Relaxed point defects in MgZn7Se8 (F-43m)

Each is one defect in a periodic cell, named by the atoms that it adds and removes. Nearby atoms may have rearranged, and its site needn't be the most stable one. Unless it was free, the lattice is the bulk crystal's, which may come from another functional.

C in place of one Zn atom (CMg8Se64Zn55, charge +2), relaxed in r2SCAN:
128
Lattice="-11.4021 0 11.4021 0 11.4021 11.4021 -11.4021 11.4021 0" pbc="T T T"
Mg -5.694 5.695 0.005
Zn -5.699 8.55 2.853
Zn -8.562 11.389 2.95
Zn -2.844 5.711 2.961
Se -12.596 13.057 4.045
Se -4.297 4.274 4.274
Se -7.127 7.123 4.268
Se -9.982 9.94 4.278
Mg -5.693 0.003 5.695
Zn -2.848 2.964 5.714
Zn -5.72 5.721 5.722
Mg -0.045 5.677 5.679
Zn -8.53 8.527 5.724
Zn -2.868 8.572 5.72
Zn -11.304 11.402 5.702
Mg -5.689 11.389 5.712
Zn -8.563 14.158 5.713
Se -7.127 4.265 7.127
Se -4.276 7.128 7.129
Se -12.819 10.016 7.086
Se -15.602 12.873 7.118
Se -9.955 7.157 7.159
Se -7.16 9.942 7.159
Se -9.981 12.825 7.161
Se -12.845 15.654 7.19
Zn -5.699 2.852 8.55
Zn -8.531 5.724 8.527
Zn -2.87 11.383 8.531
Zn -2.868 5.72 8.571
Zn -17.102 8.553 8.552
Zn -11.404 8.552 8.551
Zn -5.706 8.55 8.552
Zn 0.001 8.553 8.552
Zn -14.249 11.413 8.553
Zn -8.53 11.38 8.575
Zn -5.699 14.248 8.553
Zn -11.406 14.258 8.601
Zn -8.559 17.11 8.557
Se -9.986 4.276 9.941
Se -7.16 7.156 9.946
Se -9.953 9.941 9.943
Se -15.645 15.636 9.944
Se -12.82 7.085 10.016
Se -15.675 9.98 9.98
Se -4.277 9.97 9.973
Se -18.573 12.837 10.016
Se -7.128 12.834 9.979
Se -12.865 12.856 9.952
Se -9.967 15.681 9.983
Se -12.822 18.526 9.978
Zn -8.564 2.951 11.389
Zn -11.308 5.699 11.404
Mg -5.689 5.709 11.392
Zn -2.869 8.532 11.384
Zn -14.249 8.553 11.41
Zn -8.53 8.575 11.38
Zn -17.106 11.409 11.408
Mg -11.397 11.406 11.409
Zn -5.721 11.38 11.382
Mg -0.049 11.422 11.424
Zn -2.845 14.145 11.393
Zn -14.249 14.259 11.407
Zn -8.555 14.251 11.412
Zn -11.406 17.098 11.408
Zn -8.559 19.95 11.398
Se -9.985 7.158 12.826
Se -18.574 10.013 12.838
Se -7.128 9.975 12.837
Se -15.676 12.823 12.825
Se -4.298 12.826 12.826
Se -12.827 15.675 12.83
Se -9.969 18.522 12.824
Se -15.602 7.118 12.875
Se -12.868 9.95 12.857
Se -9.941 12.862 12.862
Se -18.552 15.635 12.871
Se -7.158 15.646 12.859
Se -15.646 18.56 12.868
Se -12.848 21.315 12.852
Se -12.598 4.042 13.059
Se -21.582 13.081 13.082
Zn -2.844 11.395 14.142
Zn -8.565 5.712 14.156
Zn -14.249 17.099 14.247
Zn -11.407 19.906 14.248
Zn -11.407 8.601 14.257
Zn -5.698 8.554 14.251
Zn -14.249 11.409 14.258
Zn -8.555 11.412 14.251
C -22.8 14.249 14.251
Zn -17.06 14.253 14.253
Zn -11.4 14.253 14.252
Zn -5.739 14.252 14.253
Zn -8.555 17.095 14.255
Se -21.582 15.42 15.421
Se -15.645 9.943 15.637
Se -18.551 12.867 15.639
Se -7.157 12.856 15.648
Se -9.941 15.641 15.642
Se -12.866 18.553 15.649
Se -15.598 21.387 15.63
Se -12.844 7.187 15.656
Se -9.968 9.98 15.681
Se -12.827 12.828 15.676
Se -15.676 15.68 15.681
Se -18.572 18.488 15.668
Zn -8.557 8.557 17.107
Zn -11.405 11.408 17.098
Zn -14.249 14.248 17.096
Zn -8.554 14.255 17.094
Zn -17.104 17.099 17.097
Mg -11.398 17.094 17.096
Zn -14.248 19.954 17.094
Se -12.823 9.976 18.528
Se -9.969 12.823 18.523
Se -18.573 15.667 18.491
Se -21.356 18.531 18.53
Se -15.675 18.526 18.525
Se -15.647 12.867 18.56
Se -12.868 15.646 18.554
Se -18.558 21.347 18.561
Zn -8.557 11.401 19.949
Zn -11.409 14.248 19.905
Zn -14.247 17.097 19.952
Se -12.848 12.849 21.318
Se -18.558 18.559 21.35
Se -15.601 15.63 21.385
Se -21.356 21.378 21.377

C in place of one Zn atom (CMg4Se32Zn27, charge +2), loosely relaxed in HSE06:
64
Lattice="0 11.4021 0 -11.4021 0 0 0 0 11.4021" pbc="T T T"
Mg -0.04 0.041 0.028
Zn -2.837 2.751 0.003
Zn -8.571 2.932 0.01
Zn -11.324 5.689 0.012
Se -4.289 1.428 1.426
Se -9.981 7.143 1.427
Se -1.441 9.939 1.438
Se -7.17 10.016 1.44
Se -7.145 4.246 1.454
Se -4.202 7.115 1.477
Se -10.192 1.698 1.69
Se -1.18 4.04 1.66
Zn -2.832 0.006 2.754
C -11.401 2.856 2.845
Zn -5.696 2.855 2.845
Zn -8.572 5.691 2.767
Zn -5.702 8.548 2.849
Zn -0.011 8.554 2.845
Zn -8.568 0.004 2.939
Zn -2.833 5.695 2.95
Se -1.18 1.67 4.029
Se -10.189 4.01 4.003
Se -7.144 1.465 4.236
Se -4.205 9.99 4.219
Se -4.288 4.274 4.273
Se -7.172 7.088 4.259
Se -1.443 7.178 4.253
Se -9.985 9.964 4.272
Zn -11.328 0.009 5.691
Mg -5.682 0 5.701
Zn -8.567 2.762 5.698
Zn -2.832 2.947 5.695
Zn -5.721 5.71 5.71
Mg -0.039 5.671 5.66
Zn -8.547 8.539 5.716
Zn -2.865 8.566 5.709
Se -9.986 1.429 7.139
Se -4.204 1.482 7.114
Se -7.17 4.262 7.087
Se -9.97 7.124 7.12
Se -4.277 7.126 7.124
Se -7.156 9.956 7.147
Se -1.417 10.015 7.088
Se -1.443 4.262 7.165
Zn -0.011 2.856 8.549
Zn -8.548 5.716 8.538
Zn -5.706 8.555 8.548
Zn -2.865 11.393 8.536
Zn -5.702 2.853 8.554
Zn -2.861 5.708 8.566
Zn -0.004 8.549 8.554
Zn -8.548 11.388 8.565
Se -1.445 1.449 9.924
Se -7.155 7.157 9.946
Se -7.171 1.442 10.015
Se -4.203 4.225 9.986
Se -9.981 4.274 9.96
Se -1.415 7.088 10.016
Se -9.969 9.983 9.979
Se -4.278 9.978 9.978
Mg -5.682 5.71 11.393
Zn -2.861 8.537 11.397
Zn -8.548 8.565 11.387
Zn -5.721 11.392 11.394

C in place of one Zn atom (CMg4Se32Zn27, charge +1, atomic moments summing to 0.6 μB), relaxed in HSE06:
64
Lattice="0 11.4021 0 -11.4021 0 0 0 0 11.4021" pbc="T T T"
Zn -5.712 0.029 0.004
Zn -8.575 2.982 0.003
Zn -0.157 5.694 0.006
Zn -8.592 8.56 0.003
Mg -0.064 0.089 0.056
Se -4.264 1.478 1.387
Se -1.429 4.258 1.441
Se -10.033 7.114 1.393
Se -4.295 7.215 1.425
Se -1.437 9.922 1.429
Se -7.163 10.013 1.417
Se -7.121 4.244 1.457
Se -10.078 1.586 1.788
Zn -2.834 0.015 2.698
Zn -8.575 5.697 2.719
Zn -2.851 5.711 2.708
Zn -5.673 2.832 2.869
Zn -0.004 8.532 2.862
Zn -5.728 8.581 2.854
Zn -8.523 11.358 2.945
C -11.018 2.484 3.216
Se -1.088 1.59 4.112
Se -10.078 3.913 4.114
Se -4.264 4.314 4.222
Se -7.185 7.084 4.244
Se -1.488 7.145 4.199
Se -4.189 10.007 4.2
Se -7.114 1.435 4.266
Se -9.973 9.937 4.293
Mg -0.063 5.647 5.61
Zn -8.523 2.756 5.745
Zn -2.834 3.004 5.685
Zn -5.712 5.696 5.674
Zn -8.554 8.514 5.725
Zn -2.846 8.557 5.669
Zn -11.339 11.385 5.718
Mg -5.653 11.387 5.716
Se -4.188 1.501 7.096
Se -7.163 4.282 7.092
Se -9.996 7.109 7.109
Se -4.305 7.158 7.08
Se -7.169 9.957 7.145
Se -1.438 10.015 7.088
Se -9.972 1.409 7.167
Se -1.435 4.274 7.18
Zn -2.846 0.031 8.546
Zn -5.726 2.847 8.523
Zn -8.592 5.698 8.544
Zn -2.892 5.745 8.525
Zn -5.718 8.561 8.542
Zn -0.011 8.575 8.528
Zn -0.005 2.839 8.572
Zn -8.554 11.377 8.588
Se -4.294 4.276 9.889
Se -7.209 7.185 9.919
Se -1.463 7.175 9.929
Se -4.305 10.022 9.945
Se -7.186 1.458 10.017
Se -1.488 1.501 9.959
Se -10.032 4.307 9.988
Se -9.997 9.995 9.995
Zn -2.851 2.991 11.392
Mg -5.718 5.747 11.357
Zn -2.892 8.577 11.359

C in place of one Zn atom (CMg4Se32Zn27), relaxed in HSE06:
64
Lattice="0 11.4021 0 -11.4021 0 0 0 0 11.4021" pbc="T T T"
Zn -5.712 0.009 -0.001
Mg -11.399 0.067 0.048
Zn -0.067 5.684 0.016
Zn -8.578 8.549 0.005
Zn -8.605 2.86 0.056
Se -4.273 1.44 1.413
Se -1.464 4.269 1.432
Se -9.997 7.11 1.421
Se -4.275 7.192 1.439
Se -7.154 9.997 1.42
Se -1.441 9.952 1.439
Se -7.152 4.246 1.455
Se -10.04 1.543 1.644
Zn -2.787 0.059 2.813
Zn -8.605 5.644 2.841
Zn -2.869 5.71 2.8
Zn -0.009 8.542 2.848
Zn -5.72 8.577 2.849
Zn -8.559 0 2.88
C -11.346 2.846 2.856
Zn -5.695 2.847 2.853
Se -1.232 1.558 4.143
Se -10.039 4.057 4.159
Se -1.467 7.147 4.231
Se -4.206 9.99 4.214
Se -7.139 1.448 4.252
Se -4.273 4.288 4.261
Se -7.157 7.106 4.255
Se -9.977 9.962 4.275
Zn -2.788 2.887 5.643
Mg -11.399 5.653 5.633
Zn -11.374 0.028 5.673
Zn -8.559 2.82 5.701
Zn -5.711 5.701 5.691
Zn -8.555 8.536 5.707
Zn -2.85 8.562 5.685
Mg -5.673 11.4 5.703
Se -9.977 1.426 7.141
Se -4.206 1.487 7.114
Se -7.153 4.281 7.107
Se -9.974 7.134 7.128
Se -4.285 7.142 7.107
Se -7.159 9.956 7.146
Se -1.423 10.013 7.09
Se -1.441 4.262 7.151
Zn -2.85 0.015 8.542
Zn -5.72 2.852 8.527
Zn -2.862 5.718 8.537
Zn -5.712 8.556 8.547
Zn -0.011 8.571 8.532
Zn -0.009 2.853 8.561
Zn -8.577 5.696 8.554
Zn -8.555 11.396 8.566
Se -4.276 4.261 9.912
Se -7.182 7.167 9.936
Se -7.158 1.446 9.997
Se -1.466 1.47 9.957
Se -9.997 4.28 9.992
Se -1.435 7.149 9.954
Se -9.974 9.974 9.969
Se -4.285 9.996 9.961
Zn -2.869 2.9 11.393
Mg -5.713 5.717 11.387
Zn -2.861 8.566 11.385

C in place of one Zn atom (CMg4Se32Zn27, charge -1, atomic moments summing to 0.5 μB), relaxed in HSE06:
64
Lattice="0 11.4021 0 -11.4021 0 0 0 0 11.4021" pbc="T T T"
Zn -5.727 11.365 0.012
Mg -0.026 0.149 0.133
Zn -10.953 4.807 0.894
Se -1.894 4.579 1.122
Se -4.312 1.371 1.428
Se -7.046 4.283 1.417
Se -7.263 10.019 1.414
Se -9.98 7.057 1.482
Se -4.329 7.299 1.456
Se -1.449 9.967 1.47
Se -9.811 1.688 1.616
C -10.339 3.437 2.264
Zn -5.66 2.857 2.844
Zn -8.381 5.794 2.838
Zn -0.022 8.522 2.844
Zn -5.767 8.66 2.834
Zn -2.791 0.058 2.927
Zn -2.995 5.746 2.86
Zn -8.557 11.396 2.994
Se -9.811 4.084 4.014
Se -1.339 1.551 4.149
Se -1.492 7.131 4.237
Se -4.243 9.96 4.241
Se -7.076 1.42 4.281
Se -4.311 4.273 4.329
Se -7.094 7.195 4.33
Se -10.04 9.975 4.311
Zn -0.156 0.069 5.632
Zn -2.791 2.773 5.643
Mg -0.026 5.568 5.552
Zn -8.557 2.707 5.708
Zn -5.726 5.69 5.738
Zn -8.63 8.529 5.736
Zn -2.882 8.537 5.711
Mg -5.674 11.342 5.761
Se -10.04 1.39 7.128
Se -4.243 1.46 7.143
Se -1.45 4.231 7.136
Se -7.261 4.287 7.084
Se -10.054 7.093 7.109
Se -4.3 7.12 7.139
Se -1.47 10 7.103
Se -7.216 9.927 7.175
Zn -5.766 2.867 8.443
Zn -0.022 2.857 8.58
Zn -8.659 5.71 8.589
Zn -2.79 5.76 8.591
Zn -5.731 8.542 8.561
Zn -0.14 8.532 8.57
Zn -8.63 11.367 8.574
Zn -2.882 11.392 8.567
Se -4.328 4.245 9.804
Se -7.094 1.371 9.908
Se -7.213 7.154 9.948
Se -1.492 1.464 9.972
Se -9.98 4.219 10.045
Se -1.367 7.083 10.02
Se -10.054 9.993 10.01
Se -4.301 9.964 9.983
Zn -8.381 2.863 11.308
Zn -2.791 8.513 11.343
Zn -2.996 2.84 11.357
Mg -5.613 5.752 11.351
Zn -8.659 8.514 11.392

C in place of one Zn atom (CMg4Se32Zn27, charge -2), loosely relaxed in HSE06:
64
Lattice="0 11.4021 0 -11.4021 0 0 0 0 11.4021" pbc="T T T"
Zn -8.649 8.51 0.003
Zn -5.717 11.383 0.009
Mg -11.371 0.159 0.165
Se -1.925 4.755 0.945
Zn -10.92 4.705 0.997
Se -4.291 1.381 1.439
Se -7.058 4.287 1.414
Se -7.242 10.027 1.409
Se -9.972 7.058 1.476
Se -4.32 7.294 1.457
Se -1.435 9.968 1.461
Se -9.83 1.702 1.577
C -10.801 3.293 2.411
Zn -5.678 2.859 2.841
Zn -2.952 5.714 2.842
Zn -0.002 8.518 2.841
Zn -5.764 8.66 2.824
Zn -8.601 0.044 2.918
Zn -2.791 0.033 2.937
Zn -8.409 5.765 2.873
Se -9.829 4.125 4
Se -1.379 1.506 4.194
Se -1.467 7.111 4.245
Se -7.099 1.425 4.275
Se -4.291 4.261 4.319
Se -7.082 7.204 4.323
Se -10.021 9.983 4.304
Se -4.254 9.952 4.251
Mg -11.371 5.536 5.541
Zn -0.143 0.058 5.644
Zn -8.6 2.783 5.657
Zn -2.792 2.764 5.667
Zn -5.716 5.691 5.72
Zn -8.615 8.532 5.728
Zn -2.863 8.528 5.699
Mg -5.685 11.363 5.74
Se -10.02 1.398 7.121
Se -1.436 4.241 7.135
Se -7.241 4.292 7.076
Se -10.042 7.099 7.112
Se -4.293 7.121 7.13
Se -1.459 9.996 7.106
Se -4.255 1.45 7.151
Se -7.196 9.936 7.167
Zn -5.765 2.876 8.444
Zn -2.863 0.001 8.573
Zn -0.003 2.859 8.585
Zn -8.649 5.697 8.593
Zn -2.784 5.756 8.589
Zn -5.724 8.541 8.562
Zn -0.116 8.538 8.565
Zn -8.615 11.375 8.571
Se -4.32 4.243 9.809
Se -7.083 1.378 9.899
Se -1.467 1.454 9.992
Se -9.973 4.224 10.044
Se -7.19 7.145 9.958
Se -1.365 7.103 10
Se -10.041 9.992 10.004
Se -4.293 9.973 9.981
Zn -8.411 2.828 11.338
Zn -2.784 8.515 11.347
Zn -2.952 2.858 11.389
Mg -5.603 5.737 11.366

Cr in place of one Zn atom (CrMg4Se32Zn27, charge +4, atomic moments summing to 3.3 μB), relaxed in r2SCAN:
64
Lattice="0 11.4021 0 -11.4021 0 0 0 0 11.4021" pbc="T T T"
Se -4.293 1.421 1.414
Se -1.414 4.251 1.449
Se -9.98 7.142 1.427
Se -1.453 9.942 1.445
Se -7.142 9.981 1.418
Se -9.961 1.505 1.522
Se -7.148 4.245 1.455
Se -4.224 7.165 1.457
Cr -11.401 2.884 2.822
Zn -8.517 5.738 2.796
Zn -5.699 8.551 2.845
Zn -2.885 11.366 2.792
Zn -5.701 2.846 2.854
Zn -2.894 5.741 2.913
Zn -0.027 8.554 2.856
Zn -8.508 11.354 2.922
Se -7.143 1.464 4.237
Se -1.368 1.484 4.216
Se -9.958 4.181 4.198
Se -1.46 7.176 4.242
Se -4.221 9.95 4.233
Se -4.293 4.287 4.28
Se -7.137 7.129 4.269
Se -9.972 9.96 4.277
Zn -8.508 2.779 5.749
Zn -2.884 2.909 5.736
Zn -5.723 5.714 5.719
Mg -0.019 5.717 5.705
Zn -8.55 8.54 5.729
Zn -2.863 8.544 5.711
Zn -11.352 11.366 5.736
Mg -5.688 11.399 5.704
Se -9.973 1.424 7.142
Se -7.14 4.283 7.122
Se -4.281 7.137 7.128
Se -1.424 9.989 7.115
Se -4.22 1.468 7.154
Se -1.453 4.256 7.161
Se -9.94 7.157 7.155
Se -7.157 9.948 7.154
Zn -0.027 2.843 8.548
Zn -2.859 5.707 8.548
Zn -5.699 2.855 8.553
Zn -8.556 5.716 8.559
Zn -11.394 8.547 8.556
Zn -5.722 8.55 8.552
Zn -8.549 11.374 8.562
Zn -2.863 11.391 8.56
Se -1.46 1.459 9.927
Se -4.224 4.245 9.938
Se -7.164 7.167 9.935
Se -9.941 9.949 9.945
Se -7.136 1.432 9.974
Se -9.98 4.273 9.96
Se -1.425 7.126 9.977
Se -4.282 9.975 9.966
Zn -2.895 2.787 11.361
Zn -8.517 2.904 11.366
Zn -11.358 5.735 11.368
Mg -5.693 5.713 11.391
Zn -8.557 8.543 11.385
Zn -2.86 8.555 11.396
Zn -5.723 11.382 11.39
Mg -0.019 11.398 11.386

Cr in place of one Zn atom (CrMg4Se32Zn27, charge +2, atomic moments summing to 1.9 μB), relaxed in r2SCAN:
64
Lattice="0 11.4021 0 -11.4021 0 0 0 0 11.4021" pbc="T T T"
Zn -2.833 2.827 0.005
Zn -8.573 8.568 0.003
Zn -2.839 8.563 0.004
Se -4.274 1.43 1.43
Se -7.163 4.239 1.434
Se -1.434 4.277 1.427
Se -9.971 7.128 1.43
Se -4.239 7.162 1.449
Se -7.126 9.967 1.427
Se -1.452 9.95 1.445
Se -9.942 1.461 1.453
Zn -5.77 2.804 2.804
Zn -0.014 2.83 2.829
Zn -8.598 5.631 2.804
Zn -2.818 5.749 2.814
Zn -5.652 8.585 2.814
Zn -0.011 8.563 2.83
Zn -8.572 11.388 2.828
Zn -2.839 11.391 2.831
Se -7.169 1.44 4.23
Se -9.962 4.233 4.23
Se -1.454 7.164 4.235
Se -4.238 9.948 4.236
Se -1.436 1.428 4.268
Se -4.315 4.291 4.311
Se -7.112 7.088 4.308
Se -9.973 9.965 4.267
Zn -8.591 2.811 5.633
Zn -11.401 0.001 5.701
Mg -5.695 0.004 5.692
Mg -11.398 5.708 5.692
Cr -5.682 5.723 5.672
Zn -2.816 8.586 5.652
Zn -2.807 2.805 5.766
Zn -8.597 8.595 5.765
Se -9.963 1.438 7.12
Se -7.061 4.339 7.057
Se -4.315 7.086 7.107
Se -1.43 9.971 7.121
Se -4.234 1.443 7.166
Se -1.44 4.244 7.156
Se -9.958 7.167 7.165
Se -7.158 9.961 7.156
Zn -8.567 0.004 8.558
Zn -11.397 2.834 8.559
Zn -5.639 2.813 8.589
Zn -2.806 5.635 8.596
Zn -8.588 5.762 8.587
Zn -5.767 8.595 8.595
Zn -0.011 8.568 8.566
Zn -2.833 11.389 8.566
Se -1.455 1.458 9.936
Se -9.943 9.947 9.936
Se -7.127 1.436 9.957
Se -4.233 4.234 9.958
Se -9.965 4.275 9.957
Se -1.433 7.13 9.969
Se -7.166 7.167 9.956
Se -4.272 9.969 9.969
Mg -11.396 0.005 11.393
Zn -5.709 0.001 11.396
Zn -8.569 2.833 11.387
Zn -11.401 5.693 11.395
Mg -5.696 5.705 11.397

Cr in place of one Zn atom (CrMg4Se32Zn27, atomic moments summing to 3.3 μB), relaxed in r2SCAN:
64
Lattice="0 11.4021 0 -11.4021 0 0 0 0 11.4021" pbc="T T T"
Mg -11.393 0.033 0.013
Zn -8.578 8.536 0.019
Zn -2.829 8.581 0.011
Zn -5.714 11.384 0.006
Se -1.487 4.29 1.34
Se -4.285 1.417 1.416
Se -9.873 1.499 1.437
Se -7.126 4.258 1.438
Se -9.989 7.101 1.433
Se -7.144 9.973 1.429
Se -4.234 7.186 1.452
Se -1.45 9.976 1.476
Cr -11.395 2.876 2.841
Zn -5.696 2.854 2.843
Zn -8.519 5.694 2.844
Zn -2.873 5.687 2.829
Zn -5.714 8.548 2.849
Zn -0.003 8.552 2.847
Zn -8.534 0.017 2.872
Zn -2.88 0.001 2.878
Se -1.449 7.131 4.218
Se -4.242 9.913 4.248
Se -1.48 1.409 4.331
Se -7.127 1.459 4.254
Se -9.851 4.218 4.272
Se -4.281 4.279 4.279
Se -7.134 7.141 4.278
Se -9.992 10.001 4.266
Zn -0.026 0.002 5.721
Zn -2.889 2.847 5.739
Mg -11.382 5.68 5.683
Zn -5.704 5.716 5.695
Zn -2.833 8.519 5.689
Zn -8.57 8.574 5.687
Mg -5.684 11.385 5.706
Zn -8.506 2.822 5.751
Se -9.973 1.415 7.139
Se -7.115 4.294 7.136
Se -4.276 7.135 7.122
Se -9.948 7.172 7.141
Se -1.428 9.955 7.126
Se -4.251 1.443 7.188
Se -1.455 4.245 7.152
Se -7.169 9.943 7.156
Zn -0.004 2.851 8.549
Zn -8.561 5.725 8.54
Zn -2.839 5.715 8.537
Zn -5.711 8.554 8.548
Zn -5.714 2.848 8.552
Zn -11.401 8.552 8.554
Zn -8.564 11.38 8.565
Zn -2.846 11.374 8.557
Se -1.464 1.458 9.933
Se -4.253 4.259 9.908
Se -7.173 7.176 9.942
Se -7.121 1.413 9.967
Se -9.972 4.288 9.959
Se -1.431 7.149 9.967
Se -9.953 9.941 9.963
Se -4.28 9.97 9.98
Zn -2.9 2.84 11.359
Zn -8.507 2.883 11.36
Mg -5.684 5.729 11.385
Zn -0.021 5.703 11.375

Cr in place of one Zn atom (CrMg4Se32Zn27, charge -2, atomic moments summing to 3.3 μB), relaxed in r2SCAN:
64
Lattice="0 11.4021 0 -11.4021 0 0 0 0 11.4021" pbc="T T T"
Mg -11.388 0.014 0.014
Zn -5.68 0.017 0.001
Zn -8.536 2.82 0.002
Zn -2.857 2.88 0.006
Zn -8.575 8.558 0.001
Zn -2.84 8.567 0.002
Se -9.874 1.406 1.42
Se -4.265 1.431 1.43
Se -7.154 4.251 1.447
Se -1.482 4.337 1.368
Se -9.974 7.124 1.423
Se -7.099 9.958 1.407
Se -4.262 7.186 1.45
Se -1.461 9.954 1.465
Zn -5.698 2.862 2.841
Cr -0.026 2.851 2.849
Zn -2.869 5.698 2.821
Zn -11.392 8.561 2.843
Zn -8.53 11.382 2.826
Zn -2.845 0.012 2.881
Zn -8.525 5.719 2.864
Zn -5.713 8.549 2.871
Se -7.148 1.455 4.24
Se -1.464 7.16 4.23
Se -4.248 9.932 4.25
Se -1.477 1.377 4.33
Se -9.869 4.295 4.276
Se -4.27 4.273 4.276
Se -7.113 7.141 4.296
Se -9.975 9.986 4.274
Zn -0.027 0.006 5.694
Zn -2.853 2.818 5.698
Zn -8.538 2.878 5.696
Mg -11.391 5.685 5.679
Zn -5.689 5.696 5.696
Zn -2.846 8.546 5.707
Zn -8.573 8.55 5.695
Mg -5.7 11.399 5.706
Se -9.976 1.437 7.106
Se -1.458 4.235 7.146
Se -7.108 4.283 7.144
Se -4.277 7.131 7.125
Se -1.43 9.972 7.138
Se -4.247 1.445 7.183
Se -9.954 7.157 7.17
Se -7.174 9.941 7.153
Zn -8.562 0.019 8.528
Zn -11.39 2.859 8.542
Zn -2.836 5.704 8.525
Zn -5.706 8.56 8.542
Zn -5.714 2.832 8.561
Zn -8.575 5.678 8.562
Zn -0.022 8.542 8.554
Zn -2.843 11.395 8.577
Se -1.455 1.473 9.948
Se -4.251 4.251 9.914
Se -7.174 7.166 9.936
Se -9.952 9.945 9.922
Se -7.118 1.408 9.965
Se -9.98 4.269 9.997
Se -1.442 7.138 9.964
Se -4.278 9.972 9.978
Mg -5.702 5.704 11.393
Zn -0.029 5.714 11.399

Cr in place of one Zn atom (CrMg4Se32Zn27, charge -1, atomic moments summing to 3.9 μB), relaxed in r2SCAN:
64
Lattice="0 11.4021 0 -11.4021 0 0 0 0 11.4021" pbc="T T T"
Zn -2.86 8.547 0.009
Se -4.269 1.402 1.408
Se -1.414 4.257 1.405
Se -9.999 7.139 1.401
Se -7.139 9.989 1.409
Se -9.939 1.463 1.455
Se -7.158 4.246 1.457
Se -4.241 7.159 1.465
Se -1.458 9.948 1.452
Zn -5.668 2.854 2.842
Zn -8.56 5.733 2.836
Zn -2.849 5.666 2.844
Zn -5.734 8.545 2.848
Zn -8.547 0.009 2.857
Zn -0.002 2.844 2.856
Zn -0.016 8.547 2.853
Zn -2.866 11.38 2.859
Se -7.157 1.475 4.236
Se -9.935 4.24 4.232
Se -4.222 4.226 4.22
Se -7.183 7.176 4.218
Se -1.469 7.158 4.239
Se -4.246 9.925 4.245
Se -1.417 1.403 4.265
Se -9.992 9.991 4.263
Mg -5.698 0.006 5.693
Zn -8.554 2.852 5.733
Zn -2.847 2.854 5.668
Mg -11.396 5.704 5.694
Cr -5.702 5.701 5.7
Zn -8.554 8.55 5.669
Zn -2.85 8.545 5.736
Zn -0.003 11.397 5.704
Se -9.986 1.409 7.129
Se -7.149 9.932 7.148
Se -1.414 9.993 7.135
Se -4.242 1.474 7.151
Se -7.177 4.228 7.175
Se -1.462 4.248 7.153
Se -9.934 7.163 7.157
Se -4.22 7.175 7.179
Zn -2.867 0.009 8.538
Zn -5.732 2.853 8.55
Zn -0.009 2.851 8.535
Zn -11.397 8.545 8.544
Zn -5.668 8.549 8.549
Zn -8.537 11.387 8.532
Zn -8.557 5.668 8.552
Zn -2.839 5.735 8.555
Se -1.461 1.459 9.933
Se -4.236 4.245 9.929
Se -7.158 7.162 9.928
Se -9.939 9.945 9.933
Se -7.132 1.411 9.979
Se -9.991 4.262 9.982
Se -1.406 7.141 9.995
Se -4.267 9.994 9.988
Mg -11.398 0.004 11.395
Zn -2.865 2.844 11.392
Zn -8.543 2.853 11.4
Mg -5.697 5.704 11.394
Zn -0.004 5.688 11.4
Zn -8.549 8.544 11.389
Zn -5.711 11.397 11.399

Cr in place of one Zn atom (CrMg4Se32Zn27, charge +1, atomic moments summing to 2.6 μB), relaxed in r2SCAN:
64
Lattice="0 11.4021 0 -11.4021 0 0 0 0 11.4021" pbc="T T T"
Mg -0.005 0.012 0
Zn -2.838 8.564 0
Se -4.283 1.42 1.424
Se -7.132 4.262 1.439
Se -1.37 4.271 1.43
Se -9.969 7.15 1.414
Se -7.137 9.986 1.419
Se -9.914 1.533 1.46
Se -4.221 7.165 1.458
Se -1.452 9.958 1.46
Zn -5.699 2.861 2.84
Zn -8.505 5.748 2.797
Zn -0.011 8.551 2.842
Zn -2.898 11.357 2.837
Cr -0.028 2.802 2.891
Zn -2.87 5.713 2.888
Zn -5.707 8.547 2.851
Zn -8.535 11.379 2.889
Se -7.15 1.467 4.235
Se -9.919 4.236 4.167
Se -1.456 7.164 4.24
Se -1.481 1.385 4.318
Se -4.284 4.277 4.282
Se -7.133 7.137 4.278
Se -4.251 9.922 4.253
Se -9.989 9.976 4.27
Zn -8.536 2.812 5.724
Zn -2.899 2.864 5.748
Zn -5.708 5.715 5.707
Mg -0.005 5.7 5.69
Zn -2.862 8.532 5.717
Zn -8.557 8.562 5.71
Zn -11.395 11.359 5.745
Mg -5.697 11.4 5.704
Se -9.988 1.43 7.128
Se -1.452 4.242 7.147
Se -7.136 4.283 7.116
Se -4.282 7.122 7.136
Se -9.95 7.163 7.143
Se -1.441 9.965 7.138
Se -4.251 1.448 7.182
Se -7.162 9.948 7.154
Zn -8.553 5.727 8.538
Zn -2.838 5.703 8.54
Zn -5.711 8.557 8.546
Zn -8.556 11.392 8.541
Zn -5.708 2.851 8.556
Zn -0.011 2.858 8.552
Zn -0.004 8.549 8.554
Zn -2.862 11.385 8.571
Se -1.457 1.46 9.938
Se -4.222 4.244 9.939
Se -7.16 7.168 9.935
Se -9.95 9.959 9.94
Se -7.132 1.421 9.965
Se -9.968 4.288 9.952
Se -1.425 7.127 9.977
Se -4.281 9.966 9.982
Zn -2.87 2.813 11.389
Zn -8.502 2.905 11.352
Zn -11.361 5.734 11.369
Mg -5.68 5.722 11.381
Zn -8.554 8.564 11.376
Zn -5.708 11.396 11.389
